Relaxed crystal structures

SiSeS (P21/c), relaxed in vdW-DF-cx:
{"group": "P2_1/c", "cell": {"a": 6.631, "b": 7.616, "c": 6.158, "beta": 108.17}, "sites": [["Si", "4e", 0.1284, 0.1317, 0.1295], ["Se", "4e", 0.2715, 0.1228, 0.5212], ["S", "4e", 0.2119, 0.6167, 0.5133]]}

GeSeS (P42mc), relaxed in vdW-DF-cx:
{"group": "P4_2mc", "cell": {"a": 3.587, "c": 10.916}, "sites": [["Ge", "2c", 0, 0.5, 0], ["Se", "2a", 0, 0, 0.1422], ["S", "2b", 0.5, 0.5, 0.8707]]}

NaSH (P4/nmm), relaxed in vdW-DF-cx:
{"group": "P4/nmm", "origin": 2, "cell": {"a": 4.077, "c": 7.219}, "sites": [["Na", "2c", 0.25, 0.25, 0.8101], ["S", "2c", 0.25, 0.25, 0.2207], ["H", "2c", 0.25, 0.25, 0.4084]]}

LiSH (P4/nmm), relaxed in vdW-DF-cx:
{"group": "P4/nmm", "origin": 2, "cell": {"a": 4.5, "c": 4.932}, "sites": [["Li", "2a", 0.75, 0.25, 0], ["S", "2c", 0.25, 0.25, 0.2091], ["H", "2c", 0.25, 0.25, 0.4834]]}

LiTlS (R-3m), relaxed in vdW-DF-cx:
{"group": "R-3m", "cell": {"a": 4.086, "c": 28.563}, "sites": [["Li", "6c", 0, 0, 0.3029], ["Tl", "6c", 0, 0, 0.1175], ["S", "6c", 0, 0, 0.3899]]}

RhSCl (P63mc), relaxed in vdW-DF-cx:
{"group": "P6_3mc", "cell": {"a": 3.373, "c": 11.648}, "sites": [["Rh", "2b", "1/3", "2/3", 0], ["S", "2a", 0, 0, 0.1022], ["Cl", "2b", "1/3", "2/3", 0.3646]]}

RhSCl (P-3m1), relaxed in vdW-DF-cx:
{"group": "P-3m1", "cell": {"a": 3.387, "c": 11.088}, "sites": [["Rh", "2c", 0, 0, 0.2171], ["S", "2d", "1/3", "2/3", 0.1109], ["Cl", "2d", "1/3", "2/3", 0.6417]]}

IrSCl (P63mc), relaxed in vdW-DF-cx:
{"group": "P6_3mc", "cell": {"a": 3.424, "c": 11.569}, "sites": [["Ir", "2b", "1/3", "2/3", 0], ["S", "2a", 0, 0, 0.0998], ["Cl", "2b", "1/3", "2/3", 0.364]]}

GeSeS (Pnna), relaxed in vdW-DF-cx:
{"group": "Pnna", "cell": {"a": 5.101, "b": 5.033, "c": 10.982}, "sites": [["Ge", "4d", 0.9935, 0.25, 0.25], ["S", "4c", 0.25, 0, 0.6225], ["Se", "4c", 0.25, 0, 0.1073]]}

SiOS (C2221), relaxed in vdW-DF-cx:
{"group": "C222_1", "cell": {"a": 4.332, "b": 11.135, "c": 4.291}, "sites": [["Si", "4a", 0.7718, 0, 0], ["O", "4b", 0, 0.9304, 0.25], ["S", "4b", 0, 0.6308, 0.25]]}

GeSeS (P21/c), relaxed in vdW-DF-cx:
{"group": "P2_1/c", "cell": {"a": 6.647, "b": 7.636, "c": 6.343, "beta": 108.97}, "sites": [["Ge", "4e", 0.1377, 0.1345, 0.1477], ["Se", "4e", 0.2811, 0.1075, 0.5425], ["S", "4e", 0.2189, 0.619, 0.5126]]}
